Relaxed point defects in AlLaCaO4 (Cmcm)

Each is one defect in a periodic cell, named by the atoms that it adds and removes. Nearby atoms may have rearranged, and its site needn't be the most stable one. Unless it was free, the lattice is the bulk crystal's, which may come from another functional.

Al in place of one O atom (Al13Ca12La12O47, charge +5), loosely relaxed in r2SCAN:
84
Lattice="0 0 -10.5223 7.8708 6.1223 -5.2612 7.8708 -6.1223 -5.2612" pbc="T T T"
Al 10.606 -2.9 -17.151
La 13.211 -1.318 -17.082
O 10.548 -0.992 -17.035
O 13.078 1.113 -16.984
Ca 10.472 1.331 -16.941
O 9.217 -3.044 -15.812
O 9.147 3.059 -15.778
Ca 10.565 -1.298 -14.559
O 7.776 -1.15 -14.551
O 13.132 -1.08 -14.496
O 10.486 1.056 -14.47
Al 7.881 -2.971 -14.448
La 7.916 1.261 -14.416
La 13.125 1.325 -14.446
Al 10.505 3.026 -14.434
Ca 7.944 4.577 -14.402
O 9.073 -3.386 -13.19
O 11.732 -3.097 -13.244
O 6.474 -3.027 -13.165
O 6.589 3.05 -13.19
O 9.201 3.01 -13.139
O 3.794 -2.924 -13.003
La 12.927 -1.535 -11.983
O 10.408 -1.134 -11.962
O 2.743 1.154 -11.963
Al 10.43 -3.137 -11.892
O 7.896 5.097 -11.875
La 7.854 -1.32 -11.823
O 5.251 -1.005 -11.768
O 7.894 1.046 -11.842
O 13.068 0.959 -11.835
Ca 5.267 1.314 -11.845
Ca 10.479 1.301 -11.842
Al 7.895 3.056 -11.84
Al 5.221 -2.898 -11.738
La 2.574 -1.269 -11.75
Ca 7.814 -4.787 -11.649
Al 14.388 0.423 -10.74
O 9.158 -3.064 -10.573
O 4.015 3.061 -10.589
O 6.541 -3.029 -10.464
O 11.817 -3.026 -10.542
O 6.609 3.06 -10.523
O 9.219 3.08 -10.536
O 3.935 -2.99 -10.438
O 13.663 -0.604 -9.489
Ca 10.421 -1.335 -9.296
La 2.755 1.333 -9.289
Al 5.281 3.003 -9.252
Ca 7.849 4.825 -9.285
O 7.926 -5.036 -9.216
Al 7.882 -3.022 -9.224
Ca 5.274 -1.304 -9.208
O 7.855 -1.053 -9.227
O 2.56 -1.039 -9.156
O 5.24 1.047 -9.177
La 7.891 1.339 -9.243
Al 10.413 3.192 -9.161
O 10.384 1.109 -9.103
La 12.719 1.437 -8.814
O 9.297 -2.909 -7.987
O 11.892 -2.815 -7.994
O 6.531 3.067 -7.866
O 9.062 3.273 -7.872
O 3.949 -3.064 -7.84
O 6.646 -3.111 -7.751
Ca 8.322 -4.582 -6.924
Al 5.22 -3.057 -6.568
La 2.605 -1.321 -6.575
La 7.945 -1.274 -6.62
O 7.917 1.044 -6.609
Ca 5.242 1.207 -6.593
Al 7.844 2.885 -6.568
O 2.738 1.041 -6.544
O 5.439 -1.183 -6.377
O 7.808 5.587 -6.159
O 6.553 3.001 -5.282
O 4.052 -3.06 -5.141
O 6.896 -4.068 -4.984
O 2.617 -1.019 -3.984
La 2.675 1.339 -4.005
Al 5.286 2.865 -3.971
Ca 5.162 -1.24 -3.873
O 5.221 1.036 -3.919

Al in place of one O atom (Al13Ca12La12O47, charge -1), loosely relaxed in r2SCAN:
84
Lattice="0 0 -10.5223 7.8708 6.1223 -5.2612 7.8708 -6.1223 -5.2612" pbc="T T T"
O 10.55 -1.028 -17.191
Al 10.507 -3.036 -17.101
La 13.119 -1.33 -17.128
O 13.067 1.08 -17.079
Ca 10.474 1.34 -17.065
O 9.166 3.124 -15.775
O 9.274 -2.851 -15.716
Al 7.673 -5.275 -15.004
Ca 10.614 -1.303 -14.462
O 13.165 -1.053 -14.486
O 7.742 -1.016 -14.509
O 10.501 1.055 -14.537
La 7.843 1.322 -14.502
La 13.086 1.332 -14.519
Al 10.51 3.035 -14.455
Al 7.913 -2.861 -14.41
Ca 7.927 4.566 -14.278
O 11.804 -2.993 -13.165
O 6.519 -2.939 -13.162
O 3.878 -2.991 -13.107
O 9.184 -2.922 -13.105
O 6.544 3.022 -13.128
O 9.203 2.967 -13.128
O 12.98 1.073 -11.985
O 2.677 1.099 -11.909
Ca 7.857 -4.778 -11.819
Al 5.212 -2.931 -11.836
Al 10.526 -2.926 -11.836
La 7.857 -1.287 -11.787
La 2.502 -1.235 -11.774
O 5.226 -0.999 -11.793
O 10.509 -1.004 -11.79
O 7.86 1.056 -11.818
Ca 5.207 1.321 -11.801
Ca 10.517 1.304 -11.813
Al 7.88 3.021 -11.802
O 7.917 5 -11.822
La 13.238 -1.228 -11.742
O 3.93 -3.02 -10.502
O 6.553 -3.025 -10.544
O 9.207 -3.021 -10.517
O 6.584 3.037 -10.49
O 9.209 3.036 -10.518
O 3.983 3.081 -10.543
O 7.881 -5.061 -9.346
Ca 7.868 4.796 -9.319
Al 7.87 -3.05 -9.247
Ca 5.213 -1.32 -9.205
Ca 10.498 -1.32 -9.182
O 7.849 -1.072 -9.19
O 5.246 1.018 -9.222
O 10.446 1.033 -9.242
La 2.684 1.348 -9.185
La 7.868 1.314 -9.184
Al 5.26 3.044 -9.187
Al 10.476 3.065 -9.185
O 2.677 -1.082 -9.102
O 12.848 -1.14 -9.114
La 12.886 1.278 -9.094
O 6.561 -3.095 -7.918
O 9.168 -3.075 -7.894
O 3.939 -3.041 -7.874
O 6.515 2.923 -7.856
O 9.187 2.939 -7.889
Ca 7.887 -4.923 -7.02
O 7.878 4.974 -7.019
Al 5.272 -3.133 -6.562
La 7.878 -1.36 -6.582
La 2.635 -1.342 -6.579
O 2.646 1.042 -6.591
Ca 5.234 1.325 -6.562
Al 7.865 3.099 -6.623
O 5.373 -1.143 -6.461
O 7.88 1.027 -6.5
O 3.958 3.026 -5.294
O 6.731 -3.436 -5.246
O 3.981 -3.052 -5.219
O 6.594 3.145 -5.226
O 2.595 -1.058 -3.957
O 5.267 1.053 -4.009
La 2.649 1.34 -3.995
Ca 5.194 -1.295 -3.92
Al 5.215 3.043 -3.942
O 3.928 2.984 -2.633

Al in place of one O atom (Al13Ca12La12O47, charge -3), loosely relaxed in r2SCAN:
84
Lattice="0 0 -10.5223 7.8708 6.1223 -5.2612 7.8708 -6.1223 -5.2612" pbc="T T T"
La 13.164 -1.296 -17.167
O 10.579 -1.001 -17.249
Al 10.51 -2.99 -17.117
O 13.101 1.078 -17.089
Ca 10.541 1.334 -17.12
O 11.828 -2.996 -15.802
O 9.237 -2.792 -15.807
O 11.802 3 -15.798
O 9.18 3.064 -15.783
Al 7.861 -5.427 -14.701
Al 7.867 -2.945 -14.496
Ca 10.56 -1.323 -14.456
O 13.185 -1.053 -14.479
O 10.481 1.019 -14.52
La 7.865 1.279 -14.478
La 13.128 1.32 -14.487
Al 10.54 2.991 -14.469
O 7.864 -0.986 -14.423
Ca 7.879 4.371 -14.364
O 11.805 2.971 -13.151
O 11.829 -2.988 -13.145
O 6.519 -2.908 -13.137
O 9.215 -2.906 -13.137
O 6.528 2.989 -13.12
O 9.21 2.979 -13.118
O 2.657 1.106 -11.894
O 13.076 1.108 -11.892
Ca 7.87 -4.823 -11.801
Al 5.216 -2.958 -11.834
Al 10.52 -2.956 -11.835
La 7.867 -1.325 -11.824
O 5.199 -1.008 -11.756
O 10.537 -1.008 -11.755
O 7.864 1.038 -11.833
Ca 5.193 1.318 -11.785
Ca 10.543 1.316 -11.784
Al 7.868 3.015 -11.778
La 2.495 -1.232 -11.726
La 13.244 -1.229 -11.724
O 7.872 4.942 -11.659
O 6.551 -3.043 -10.527
O 9.187 -3.042 -10.526
O 6.551 2.988 -10.502
O 9.185 2.985 -10.501
O 7.869 -5.058 -9.261
O 5.239 1.045 -9.254
O 10.496 1.045 -9.254
Ca 7.869 4.782 -9.262
Al 7.868 -3.056 -9.229
Ca 5.207 -1.296 -9.208
Ca 10.525 -1.294 -9.209
O 2.871 -1.165 -9.161
O 12.854 -1.162 -9.164
O 7.867 -1.065 -9.206
La 2.669 1.331 -9.179
La 7.866 1.308 -9.207
La 13.064 1.33 -9.178
Al 5.249 3.051 -9.201
Al 10.486 3.05 -9.201
O 6.559 -3.056 -7.91
O 9.177 -3.055 -7.909
O 6.534 2.935 -7.887
O 9.2 2.933 -7.888
O 7.87 4.957 -6.94
Ca 7.871 -4.883 -6.797
O 5.158 -1.001 -6.725
Al 5.227 -2.995 -6.594
La 2.574 -1.299 -6.641
La 7.865 -1.326 -6.611
O 2.633 1.076 -6.568
Ca 5.194 1.335 -6.6
Al 7.868 3.047 -6.63
O 7.864 1.044 -6.526
O 3.909 -2.996 -5.278
O 6.498 -2.794 -5.285
O 3.937 2.997 -5.279
O 6.559 3.071 -5.258
O 2.552 -1.054 -3.955
O 5.261 1.02 -3.995
La 2.611 1.322 -3.966
Ca 5.182 -1.323 -3.934
Al 5.198 2.997 -3.948
O 3.905 -2.988 -2.62
O 3.933 2.97 -2.629

Al in place of one O atom (Al13Ca12La12O47, charge +2, atomic moments summing to 0.4 μB), loosely relaxed in r2SCAN:
84
Lattice="0 0 -10.5223 7.8708 6.1223 -5.2612 7.8708 -6.1223 -5.2612" pbc="T T T"
O 11.802 -3.041 -18.402
Al 10.476 -3.137 -17.089
La 13.117 -1.362 -17.083
O 13.098 1.059 -17.117
Ca 10.437 1.319 -17.052
O 10.373 -1.163 -16.957
O 9.159 3.109 -15.78
O 9.057 -3.424 -15.689
Al 7.853 -4.845 -15.219
O 7.871 -0.984 -14.602
Ca 10.591 -1.275 -14.471
O 13.112 -1.065 -14.496
O 10.502 1.069 -14.498
La 13.06 1.337 -14.535
La 7.868 1.357 -14.507
Al 10.497 3.052 -14.465
Al 7.869 -2.709 -14.308
Ca 7.87 4.636 -14.346
O 3.917 -3.004 -13.129
O 11.825 -3.005 -13.124
O 6.544 -2.908 -13.129
O 9.203 -2.909 -13.14
O 6.552 3.03 -13.147
O 9.187 3.029 -13.144
O 2.658 1.048 -11.941
O 13.066 1.05 -11.935
Ca 5.225 1.314 -11.851
Ca 10.513 1.314 -11.852
O 7.867 5.038 -11.853
Ca 7.866 -4.787 -11.771
Al 5.227 -2.925 -11.824
Al 10.511 -2.923 -11.826
La 2.582 -1.296 -11.821
La 13.16 -1.292 -11.82
O 5.22 -0.998 -11.78
O 10.513 -0.999 -11.783
O 7.868 1.07 -11.829
Al 7.867 3.033 -11.822
La 7.868 -1.245 -11.718
O 3.921 -3.041 -10.52
O 6.541 -3.021 -10.523
O 9.191 -3.022 -10.532
O 11.813 -3.037 -10.517
O 3.902 3.015 -10.49
O 6.542 3.029 -10.518
O 9.187 3.032 -10.514
O 11.825 3.017 -10.494
O 7.868 -5.088 -9.406
Al 7.868 -3.037 -9.255
Ca 7.866 4.762 -9.296
Ca 5.229 -1.342 -9.196
Ca 10.507 -1.345 -9.196
O 2.634 -1.065 -9.161
O 7.866 -1.066 -9.188
O 13.095 -1.067 -9.156
La 7.869 1.332 -9.176
Al 5.256 3.054 -9.19
Al 10.478 3.058 -9.191
O 5.227 1.021 -9.135
O 10.508 1.02 -9.137
La 2.821 1.299 -9.08
La 12.905 1.296 -9.079
O 6.574 -3.11 -7.901
O 9.172 -3.102 -7.913
O 3.94 -3.035 -7.885
O 6.548 3 -7.894
O 9.194 2.996 -7.89
Ca 7.888 -4.965 -7.209
O 7.873 5.022 -6.869
Al 5.26 -3.138 -6.564
La 2.619 -1.361 -6.562
La 7.867 -1.347 -6.617
O 7.866 1.032 -6.563
O 2.639 1.057 -6.595
Al 7.869 3.119 -6.617
Ca 5.298 1.32 -6.534
O 5.363 -1.162 -6.436
O 6.576 3.113 -5.261
O 6.661 -3.409 -5.152
Ca 5.15 -1.279 -3.954
O 2.623 -1.065 -3.974
O 5.236 1.067 -3.979
La 2.682 1.338 -4.02
Al 5.24 3.054 -3.943

Al in place of one O atom (Al13Ca12La12O47, charge +4, atomic moments summing to 0.3 μB), loosely relaxed in r2SCAN:
84
Lattice="0 0 -10.5223 7.8708 6.1223 -5.2612 7.8708 -6.1223 -5.2612" pbc="T T T"
Al 10.594 -2.927 -17.145
La 13.196 -1.332 -17.048
O 10.53 -1.022 -16.993
O 13.057 1.089 -16.992
Ca 10.468 1.308 -16.931
O 9.188 -3.099 -15.823
O 9.163 3.077 -15.774
O 7.764 -1.139 -14.574
Al 7.85 -2.991 -14.481
Ca 10.548 -1.318 -14.531
O 13.139 -1.077 -14.501
O 10.481 1.055 -14.461
La 7.918 1.277 -14.418
La 13.141 1.336 -14.446
Al 10.524 3.029 -14.417
Ca 7.955 4.63 -14.374
O 9.099 -3.218 -13.195
O 6.473 -3.051 -13.188
O 11.748 -3.086 -13.228
O 6.584 3.07 -13.18
O 9.211 3.026 -13.125
O 11.841 3.021 -13.063
O 3.793 -2.933 -12.994
La 12.997 -1.484 -11.955
O 2.73 1.136 -11.98
Al 10.453 -3.091 -11.89
O 10.452 -1.097 -11.909
O 7.889 1.046 -11.858
La 7.865 -1.326 -11.846
O 5.253 -1.019 -11.778
O 13.114 0.939 -11.823
Ca 5.261 1.299 -11.837
Ca 10.503 1.302 -11.839
Al 7.894 3.058 -11.827
O 7.885 5.06 -11.813
Ca 7.851 -4.805 -11.735
Al 5.225 -2.913 -11.746
La 2.592 -1.275 -11.742
O 9.18 -3.056 -10.577
Al 14.473 0.508 -10.63
O 3.995 3.033 -10.573
O 6.565 -3.043 -10.511
O 11.834 -3.037 -10.545
O 6.591 3.027 -10.519
O 9.21 3.053 -10.518
O 3.952 -3.011 -10.428
O 13.583 -0.634 -9.542
Al 7.889 -3.016 -9.257
Ca 10.434 -1.329 -9.301
O 7.865 -1.051 -9.253
Ca 7.844 4.823 -9.288
O 7.937 -5.038 -9.246
Ca 5.27 -1.322 -9.181
O 5.238 1.033 -9.151
La 2.687 1.328 -9.247
La 7.892 1.322 -9.231
Al 5.269 2.98 -9.234
O 2.625 -1.064 -9.144
O 10.39 1.097 -9.054
Al 10.408 3.186 -9.148
La 12.718 1.426 -8.816
O 9.297 -2.914 -7.995
O 11.892 -2.818 -7.984
O 6.538 3.052 -7.86
O 9.066 3.287 -7.859
O 6.637 -3.09 -7.832
Ca 8.296 -4.598 -6.976
La 2.641 -1.346 -6.561
La 7.925 -1.292 -6.616
O 2.701 1.048 -6.579
O 7.94 1.038 -6.603
Ca 5.242 1.226 -6.604
Al 7.851 2.886 -6.56
Al 5.287 -3.117 -6.503
O 5.416 -1.183 -6.383
O 7.73 5.577 -6.231
O 6.568 2.987 -5.271
O 6.693 -3.772 -5.201
O 4.002 -3.076 -5.132
O 2.62 -1.02 -3.98
La 2.676 1.341 -4.021
Al 5.29 2.874 -3.968
Ca 5.176 -1.259 -3.888
O 5.219 1.035 -3.895

Al in place of one O atom (Al13Ca12La12O47, charge -2, atomic moments summing to 0.5 μB), relaxed in r2SCAN:
84
Lattice="0 0 -10.5223 7.8708 6.1223 -5.2612 7.8708 -6.1223 -5.2612" pbc="T T T"
La 13.167 -1.302 -17.164
O 10.578 -1.011 -17.249
Al 10.507 -2.987 -17.119
O 13.108 1.076 -17.083
Ca 10.54 1.321 -17.123
O 11.825 -2.995 -15.803
O 9.232 -2.813 -15.807
O 11.8 3.012 -15.802
O 9.18 3.065 -15.791
Al 7.863 -5.395 -14.594
Al 7.869 -2.917 -14.487
Ca 10.555 -1.314 -14.46
O 13.179 -1.057 -14.466
O 10.485 1.022 -14.529
La 7.867 1.277 -14.485
La 13.123 1.326 -14.492
Al 10.532 2.988 -14.475
O 7.866 -0.982 -14.434
Ca 7.87 4.358 -14.37
O 11.804 2.971 -13.156
O 11.824 -3.003 -13.149
O 6.518 -2.895 -13.138
O 9.217 -2.894 -13.137
O 6.53 2.98 -13.123
O 9.207 2.977 -13.123
O 2.623 1.095 -11.856
O 13.111 1.095 -11.856
Al 5.22 -2.96 -11.835
Al 10.516 -2.959 -11.835
La 2.525 -1.274 -11.77
La 7.867 -1.32 -11.822
La 13.212 -1.272 -11.769
O 5.176 -1.007 -11.768
O 10.56 -1.008 -11.767
O 7.866 1.036 -11.821
Ca 5.194 1.32 -11.789
Ca 10.541 1.319 -11.789
Al 7.868 3.01 -11.777
Ca 7.869 -4.808 -11.749
O 7.87 4.939 -11.66
O 6.549 -3.034 -10.525
O 9.188 -3.034 -10.525
O 6.548 2.982 -10.503
O 9.189 2.981 -10.502
O 7.868 -5.055 -9.253
Ca 7.869 4.781 -9.255
Al 7.868 -3.047 -9.227
Ca 5.191 -1.295 -9.205
Ca 10.543 -1.295 -9.206
O 2.809 -1.149 -9.181
O 7.866 -1.06 -9.206
O 12.921 -1.149 -9.181
O 5.208 1.045 -9.241
O 10.53 1.045 -9.241
La 2.662 1.349 -9.196
La 7.868 1.309 -9.204
La 13.075 1.347 -9.196
Al 5.248 3.045 -9.205
Al 10.487 3.044 -9.205
O 6.557 -3.059 -7.911
O 9.178 -3.059 -7.91
O 6.534 2.939 -7.891
O 9.202 2.938 -7.891
O 7.869 4.966 -6.921
Ca 7.868 -4.844 -6.8
O 5.159 -1.011 -6.726
Al 5.229 -2.99 -6.596
La 2.57 -1.303 -6.641
La 7.866 -1.323 -6.614
O 2.628 1.075 -6.561
Ca 5.196 1.322 -6.602
Al 7.868 3.048 -6.632
O 7.866 1.041 -6.532
O 3.912 -2.996 -5.279
O 6.505 -2.816 -5.285
O 3.938 3.01 -5.28
O 6.556 3.067 -5.268
O 5.253 1.022 -4.006
La 2.614 1.327 -3.97
Al 5.204 2.99 -3.953
Ca 5.183 -1.315 -3.939
O 2.557 -1.058 -3.943
O 3.912 -3.004 -2.626
O 3.932 2.97 -2.634

Al in place of one Ca atom (Al13Ca11La12O48, charge +1), loosely relaxed in r2SCAN:
84
Lattice="0 0 -10.5223 7.8708 6.1223 -5.2612 7.8708 -6.1223 -5.2612" pbc="T T T"
O 11.78 3.02 -18.379
Al 10.465 -3.04 -17.097
La 13.068 -1.338 -17.14
O 10.455 -1.064 -17.091
O 13.097 1.064 -17.056
Ca 10.46 1.31 -17.133
O 9.237 3.026 -15.889
O 11.816 -3.043 -15.813
O 9.175 -3.092 -15.736
Al 7.868 -2.851 -14.468
Ca 10.536 -1.266 -14.455
O 7.842 -1.012 -14.475
O 13.089 -1.038 -14.471
La 13.11 1.326 -14.478
La 7.806 1.396 -14.527
Al 10.475 3.009 -14.489
O 7.9 -5.651 -14.437
O 10.47 1.095 -14.444
Al 8.453 5.013 -13.843
O 9.009 3.25 -13.333
O 6.578 -3.124 -13.186
O 9.137 -3.104 -13.165
O 11.786 -3.048 -13.182
O 6.469 3.035 -13.107
O 11.727 3.069 -13.099
O 7.963 5.106 -12.071
Al 10.491 -3.018 -11.851
La 2.576 -1.337 -11.876
O 5.284 -1.051 -11.916
O 10.457 -1.059 -11.883
O 7.913 1.098 -11.863
Ca 5.204 1.32 -11.867
Al 7.855 3.052 -11.864
Ca 7.879 -4.761 -11.815
Al 5.241 -3.018 -11.843
La 7.871 -1.293 -11.814
La 13.152 -1.334 -11.824
O 2.608 1.044 -11.805
O 13.102 1.05 -11.829
Ca 10.514 1.276 -11.818
O 9.244 3.093 -10.625
O 6.565 -3.037 -10.548
O 9.187 -3.033 -10.52
O 3.962 -2.942 -10.463
O 6.608 3.156 -10.512
O 7.856 -5.077 -9.295
O 5.226 1.048 -9.277
O 10.477 1.042 -9.257
Al 7.86 -3.124 -9.219
Ca 5.31 -1.327 -9.199
Ca 10.484 -1.313 -9.211
O 12.905 -1.068 -9.182
O 7.835 -1.046 -9.203
La 7.858 1.349 -9.209
La 13.152 1.262 -9.183
La 2.645 1.373 -9.207
Al 10.509 2.978 -9.217
Al 5.246 3.066 -9.224
Ca 7.876 4.816 -9.175
O 2.383 -1.028 -9.094
O 9.154 3.033 -7.969
O 6.519 -3.083 -7.921
O 9.132 -3.1 -7.872
O 11.745 -3.09 -7.909
O 6.526 3.022 -7.897
O 7.888 5.054 -6.81
Al 5.267 -3.094 -6.56
La 7.859 -1.323 -6.629
O 7.85 1.036 -6.594
O 2.639 1.061 -6.575
Ca 5.261 1.342 -6.567
Al 7.863 3.137 -6.598
Ca 7.894 -4.878 -6.537
La 2.78 -1.319 -6.463
O 5.281 -1.082 -6.549
O 6.63 -3.162 -5.26
O 3.932 3.059 -5.292
O 6.55 3.086 -5.277
O 4.006 -3.077 -5.204
O 5.233 1.058 -3.991
La 2.633 1.353 -3.955
Al 5.228 3.092 -3.953
Ca 5.231 -1.301 -3.892
O 2.66 -1.057 -3.942

Ca in place of one La atom (Al32Ca33La31O128, charge -1), relaxed in r2SCAN:
224
Lattice="10.4943 0 -10.5223 10.4943 0 10.5223 10.4943 -12.2445 0" pbc="T T T"
O 20.988 -11.197 -9.206
O 15.723 -7.189 -9.207
La 15.749 -4.799 -9.207
Al 13.117 -3.1 -9.207
Ca 10.494 -1.318 -9.207
O 17.052 -9.189 -7.89
O 19.676 -9.189 -7.892
O 11.805 -3.065 -7.892
O 14.428 -3.066 -7.891
O 18.366 -11.193 -6.576
O 23.612 -11.193 -6.576
Ca 20.989 -10.927 -6.575
Al 18.367 -9.151 -6.576
La 15.742 -7.458 -6.581
O 13.118 -7.178 -6.58
O 18.362 -7.176 -6.578
O 15.734 -5.073 -6.576
Ca 13.119 -4.812 -6.576
Ca 18.384 -4.814 -6.605
Al 10.495 -3.033 -6.575
Al 15.744 -3.033 -6.576
La 7.872 -1.334 -6.575
La 13.118 -1.335 -6.575
O 10.495 -1.053 -6.579
O 14.429 -9.189 -5.261
O 17.053 -9.188 -5.261
O 19.676 -9.182 -5.263
O 22.301 -9.182 -5.263
O 9.182 -3.066 -5.262
O 11.807 -3.066 -5.262
O 14.43 -3.065 -5.26
O 17.053 -3.068 -5.261
Al 20.988 -9.209 -3.953
O 10.494 -7.182 -3.954
O 13.12 -5.08 -3.957
La 20.989 -4.8 -3.951
O 15.741 -11.199 -3.945
O 20.988 -11.198 -3.946
O 26.235 -11.199 -3.946
La 18.368 -10.92 -3.946
La 23.608 -10.92 -3.946
Al 15.741 -9.221 -3.945
Ca 13.115 -7.441 -3.944
Ca 18.367 -7.441 -3.948
O 15.741 -7.183 -3.946
O 20.989 -7.183 -3.934
O 18.362 -5.08 -3.934
La 10.494 -4.8 -3.94
La 15.741 -4.797 -3.946
Al 7.871 -3.103 -3.943
Al 13.117 -3.103 -3.943
Al 18.365 -3.103 -3.948
Ca 5.247 -1.32 -3.946
Ca 10.494 -1.327 -3.931
Ca 15.741 -1.32 -3.946
O 7.872 -1.059 -3.947
O 13.117 -1.059 -3.947
O 11.806 -9.182 -2.628
O 14.429 -9.188 -2.631
O 17.053 -9.189 -2.63
O 19.677 -9.188 -2.631
O 22.3 -9.188 -2.631
O 24.924 -9.189 -2.63
O 6.559 -3.068 -2.63
O 9.183 -3.066 -2.632
O 11.805 -3.066 -2.632
O 14.429 -3.068 -2.63
O 17.053 -3.065 -2.631
O 19.676 -3.066 -2.629
O 10.495 -5.071 -1.353
O 13.117 -11.193 -1.316
O 18.37 -11.195 -1.317
O 23.607 -11.196 -1.317
O 28.86 -11.193 -1.317
Ca 15.745 -10.938 -1.314
Ca 20.989 -10.94 -1.312
Ca 26.233 -10.938 -1.315
Al 13.116 -9.151 -1.315
Al 18.366 -9.159 -1.315
Al 23.611 -9.159 -1.315
La 15.739 -7.458 -1.312
La 20.989 -7.459 -1.312
La 10.494 -7.424 -1.275
O 7.868 -7.176 -1.314
O 13.12 -7.176 -1.314
O 18.365 -7.178 -1.312
O 23.613 -7.178 -1.312
O 15.75 -5.073 -1.316
O 20.989 -5.074 -1.309
Ca 7.89 -4.814 -1.285
Ca 13.099 -4.814 -1.284
Ca 18.365 -4.813 -1.314
Ca 23.613 -4.813 -1.315
Al 10.494 -3.081 -1.292
Al 5.249 -3.033 -1.315
Al 15.74 -3.033 -1.314
Al 20.989 -3.033 -1.316
La 2.623 -1.335 -1.315
La 7.887 -1.347 -1.301
La 13.102 -1.347 -1.301
La 18.365 -1.335 -1.315
O 5.242 -1.054 -1.318
O 10.494 -1.061 -1.312
O 15.747 -1.054 -1.317
O 9.181 -9.189 0.001
O 11.807 -9.189 0.001
O 14.431 -9.189 -0.001
O 17.054 -9.194 -0.001
O 19.678 -9.19 0
O 22.3 -9.19 0
O 24.923 -9.194 -0.001
O 27.546 -9.189 -0.001
O 3.933 -3.066 0
O 6.557 -3.06 0.002
O 9.178 -3.088 -0.002
O 11.811 -3.087 -0.002
O 14.432 -3.06 0.002
O 17.055 -3.066 0
O 19.677 -3.064 0.001
O 22.3 -3.064 0.001
O 15.741 -11.202 1.316
O 20.989 -11.203 1.316
O 26.235 -11.202 1.316
La 13.117 -10.916 1.315
La 18.373 -10.928 1.315
La 23.605 -10.927 1.316
La 28.86 -10.915 1.315
Al 10.494 -9.203 1.316
Al 15.741 -9.221 1.316
Al 20.988 -9.225 1.316
Al 26.235 -9.221 1.316
Ca 7.9 -7.415 1.316
Ca 13.088 -7.415 1.316
Ca 18.363 -7.443 1.315
Ca 23.613 -7.443 1.315
O 10.494 -7.165 1.317
O 15.759 -7.189 1.316
O 20.989 -7.184 1.317
O 7.811 -5.085 1.315
O 13.178 -5.085 1.315
O 18.375 -5.079 1.316
O 23.602 -5.079 1.316
Ca 10.495 -4.77 1.315
La 15.734 -4.799 1.315
La 20.988 -4.798 1.315
Al 7.892 -3.145 1.316
Al 13.097 -3.144 1.316
Al 18.365 -3.1 1.316
Ca 10.494 -1.377 1.316
Ca 5.258 -1.326 1.316
Ca 15.73 -1.325 1.316
O 2.62 -1.059 1.316
O 7.877 -1.057 1.317
O 13.112 -1.057 1.317
O 18.368 -1.059 1.316
O 11.807 -9.189 2.63
O 14.431 -9.189 2.632
O 17.054 -9.194 2.632
O 19.678 -9.19 2.631
O 22.299 -9.19 2.631
O 24.922 -9.194 2.632
O 6.557 -3.06 2.63
O 9.178 -3.088 2.633
O 11.811 -3.088 2.633
O 14.432 -3.061 2.63
O 17.055 -3.066 2.632
O 19.678 -3.064 2.631
O 18.37 -11.196 3.947
O 23.607 -11.196 3.947
Ca 15.745 -10.938 3.946
Ca 20.989 -10.94 3.944
Ca 26.233 -10.938 3.946
Al 13.116 -9.151 3.946
Al 18.366 -9.159 3.946
Al 23.611 -9.159 3.946
La 15.74 -7.458 3.944
La 20.988 -7.459 3.946
La 10.494 -7.425 3.908
O 13.121 -7.176 3.944
O 18.365 -7.178 3.942
O 15.75 -5.073 3.947
O 20.989 -5.074 3.94
Ca 13.099 -4.814 3.917
Ca 18.365 -4.812 3.947
Al 10.494 -3.083 3.923
Al 15.74 -3.033 3.946
La 7.888 -1.348 3.935
La 13.103 -1.348 3.935
O 5.242 -1.054 3.948
O 10.494 -1.061 3.941
O 15.747 -1.054 3.948
O 10.494 -5.072 3.985
O 14.429 -9.188 5.262
O 17.053 -9.189 5.261
O 19.677 -9.188 5.263
O 22.3 -9.188 5.263
O 9.183 -3.067 5.263
O 11.805 -3.067 5.263
O 14.43 -3.069 5.261
O 17.053 -3.065 5.262
O 20.988 -11.198 6.578
La 18.369 -10.92 6.576
La 23.607 -10.92 6.576
Al 15.741 -9.221 6.577
Al 20.988 -9.209 6.584
Ca 13.115 -7.441 6.574
Ca 18.367 -7.441 6.579
O 15.741 -7.183 6.577
O 13.12 -5.08 6.588
O 18.362 -5.08 6.565
La 15.742 -4.797 6.576
Al 13.117 -3.103 6.575
Ca 10.494 -1.327 6.561
O 7.872 -1.059 6.58
O 13.117 -1.06 6.58
O 17.053 -9.188 7.892
O 19.676 -9.183 7.894
O 11.807 -3.066 7.894
O 14.43 -3.065 7.892
Ca 20.989 -10.927 9.207
Al 18.367 -9.152 9.207
La 15.744 -7.458 9.211
O 15.734 -5.073 9.206
O 10.494 -1.053 9.21
